Relaxed surfaces of Sc2Ge2O7 (Fd-3m)

Miller indices refer to the conventional cell with roughly a = 9.6 Å. A slab's termination, or an adsorbate's site, needn't be the most stable one. Unless it was free, the lattice is the bulk crystal's, which may come from another functional.

A (331) slab (20 Ge, 70 O and 20 Sc atoms), relaxed in r2SCAN with the first 46 atoms held:
110
Lattice="6.7933 0 0 3.3966 14.8056 0 0 0 27.5918" pbc="T T F"
O 8.492 8.961 11.592
O 5.095 8.558 11.687
O 7.086 13.959 11.858
O 9.897 13.959 11.858
O 1.698 6.221 12.238
Ge 3.397 5.455 12.418
Ge 6.793 5.455 12.418
Sc 5.095 12.857 12.418
Ge 8.492 12.857 12.418
O 5.095 4.689 12.599
O 3.104 11.756 12.979
O 7.086 11.756 12.979
O 1.698 2.351 13.15
O 5.095 1.948 13.245
Sc 3.397 0.779 13.52
Sc 6.793 0.779 13.52
O 3.689 6.946 13.511
O 6.501 6.946 13.511
Ge 5.095 8.182 13.52
Sc 8.492 8.182 13.52
O 3.689 9.418 13.53
O 6.501 9.418 13.53
O 5.095 14.416 13.796
O 8.492 14.013 13.891
O 3.104 4.608 14.062
O 7.086 4.608 14.062
O 5.095 11.675 14.442
Ge 1.698 3.507 14.622
Sc 5.095 3.507 14.622
Ge 3.397 10.909 14.622
Ge 6.793 10.909 14.622
O 8.492 10.143 14.803
O 3.104 2.405 15.183
O 7.086 2.405 15.183
O 1.698 7.403 15.449
O 5.095 7.806 15.354
O 3.689 0.067 15.734
O 6.501 0.067 15.734
Sc 3.397 6.234 15.724
Sc 6.793 6.234 15.724
O 3.104 12.401 15.715
O 7.086 12.401 15.715
Sc 5.095 13.637 15.724
Ge 8.492 13.637 15.724
O 5.095 5.065 16
O 1.698 4.662 16.095
O 3.232 3.137 7.558
O 6.958 3.137 7.558
Ge 1.698 2.25 8.148
Sc 5.095 1.997 8.194
O 0.331 0.935 8.624
O 3.066 0.935 8.624
O 5.095 6.086 8.67
O 1.698 5.865 8.871
Sc 3.442 4.875 9.04
Sc 6.748 4.875 9.04
O 5.095 3.446 9.513
O 1.698 3.24 9.62
O 3.549 8.559 9.695
O 6.641 8.559 9.695
O 5.095 0.344 9.783
Ge 5.095 7.507 10.092
Sc 8.492 7.494 10.131
Ge 0.084 0.111 10.241
Ge 3.312 0.111 10.241
O 5.095 14.071 10.401
O 3.74 6.253 10.789
O 6.45 6.253 10.789
O 8.492 11.579 10.925
Sc 3.389 10.145 11.202
Sc 6.801 10.145 11.202
O 5.095 11.279 11.184
Ge 1.698 2.782 11.344
O 3.148 1.514 11.367
O 7.042 1.514 11.367
Sc 5.095 2.958 11.406
O 3.128 3.91 11.507
O 7.062 3.91 11.507
O 3.663 10.009 16.256
O 6.527 10.009 16.256
Sc 8.492 9.099 16.575
Ge 3.321 1.571 16.746
Ge 6.869 1.571 16.746
Ge 5.095 8.948 16.77
O 5.095 2.119 16.953
O 1.698 0.791 17.064
O 3.638 7.737 17.387
O 6.552 7.737 17.387
O 5.095 12.706 17.577
O 8.492 13.048 17.677
Ge 1.698 4.19 17.844
Sc 3.365 11.721 17.848
Sc 6.825 11.721 17.848
O 3.097 2.983 17.946
O 7.093 2.983 17.946
Sc 5.095 4.296 17.983
O 5.095 10.027 18.208
O 8.492 10.308 18.172
O 3.09 5.342 18.275
O 7.1 5.342 18.275
Ge 3.468 7.058 19.041
Ge 6.722 7.058 19.041
O 5.095 6.148 19.256
O 8.492 7.433 19.389
Sc 8.492 9.662 20.004
Ge 5.095 9.849 19.963
O 3.556 10.892 20.092
O 6.634 10.892 20.092
O 3.749 8.445 20.162
O 6.441 8.445 20.162
